Relaxed crystal structures

K2NaCoF6 (Immm), relaxed in r2SCAN+U:
{"group": "Immm", "cell": {"a": 5.777, "b": 5.848, "c": 8.296}, "sites": [["K", "4i", 0, 0, 0.2502], ["Na", "2b", 0, 0.5, 0.5], ["Co", "2d", 0.5, 0, 0.5], ["F", "4j", 0.5, 0, 0.2664], ["F", "8n", 0.2294, 0.2667, 0]]}

NaCoF3 (P21/c), relaxed in r2SCAN+U:
{"group": "P2_1/c", "cell": {"a": 5.4, "b": 5.614, "c": 9.382, "beta": 124.61}, "sites": [["Na", "4e", 0.2312, 0.0624, 0.7486], ["Co", "2a", 0, 0, 0], ["Co", "2d", 0.5, 0, 0.5], ["F", "4e", 0.1351, 0.1978, 0.4409], ["F", "4e", 0.2467, 0.6999, 0.4421], ["F", "4e", 0.3639, 0.0456, 0.2494]]}

CoF3 (C2/c), relaxed in r2SCAN+U:
{"group": "C2/c", "cell": {"a": 8.54, "b": 5.04, "c": 5.253, "beta": 121.89}, "sites": [["Co", "4c", 0.25, 0.25, 0], ["F", "4e", 0, 0.6311, 0.25], ["F", "8f", 0.1917, 0.0623, 0.243]]}

CoF2 (P42/mnm), relaxed in r2SCAN+U:
{"group": "P4_2/mnm", "cell": {"a": 4.684, "c": 3.2}, "sites": [["Co", "2a", 0, 0, 0], ["F", "4f", 0.3046, 0.3046, 0]]}

CoF3 (I41/amd), relaxed in r2SCAN+U:
{"group": "I4_1/amd", "origin": 2, "cell": {"a": 7.227, "c": 10.004}, "sites": [["Co", "8c", 0, 0, 0], ["F", "8e", 0, 0.25, 0.0668], ["F", "16g", 0.1885, 0.4385, 0.875]]}

CoF4 (I41md), relaxed in r2SCAN+U:
{"group": "I4_1md", "cell": {"a": 6.143, "c": 5.765}, "sites": [["Co", "4a", 0, 0, 0], ["F", "8b", 0, 0.1997, 0.2504], ["F", "8b", 0, 0.2051, 0.8053]]}

NaCoF4 (P21/c), relaxed in r2SCAN+U:
{"group": "P2_1/c", "cell": {"a": 5.722, "b": 4.946, "c": 5.589, "beta": 108.85}, "sites": [["Co", "2a", 0, 0, 0], ["Na", "2d", 0.5, 0, 0.5], ["F", "4e", 0.883, 0.2804, 0.1873], ["F", "4e", 0.3069, 0.1495, 0.0994]]}

CoF3 (P42/mnm), relaxed in r2SCAN+U:
{"group": "P4_2/mnm", "cell": {"a": 4.638, "c": 8.907}, "sites": [["Co", "4e", 0, 0, 0.3334], ["F", "4f", 0.3112, 0.3112, 0], ["F", "8j", 0.2807, 0.2807, 0.32]]}

CoF3 (Ibam), relaxed in r2SCAN+U:
{"group": "Ibam", "cell": {"a": 5.232, "b": 5.309, "c": 7.659}, "sites": [["Co", "4c", 0, 0, 0], ["F", "4a", 0, 0, 0.25], ["F", "8j", 0.2937, 0.1922, 0]]}

CoF3 (I4/mcm), relaxed in r2SCAN+U:
{"group": "I4/mcm", "cell": {"a": 5.371, "c": 7.657}, "sites": [["Co", "4d", 0, 0.5, 0], ["F", "4b", 0, 0.5, 0.25], ["F", "8h", 0.2425, 0.7425, 0]]}

CoF3 (Ibam), relaxed in HSE06:
{"group": "Ibam", "cell": {"a": 5.288, "b": 5.345, "c": 7.656}, "sites": [["Co", "4c", 0, 0, 0], ["F", "4a", 0, 0, 0.25], ["F", "8j", 0.2797, 0.2052, 0]]}

NaCoF4 (Fdd2), relaxed in r2SCAN+U:
{"group": "Fdd2", "cell": {"a": 10.05, "b": 9.053, "c": 6.433}, "sites": [["Co", "8a", 0, 0, 0], ["Na", "8a", 0, 0, 0.4869], ["F", "16b", 0.158, 0.1433, 0.0232], ["F", "16b", 0.9213, 0.1171, 0.194]]}
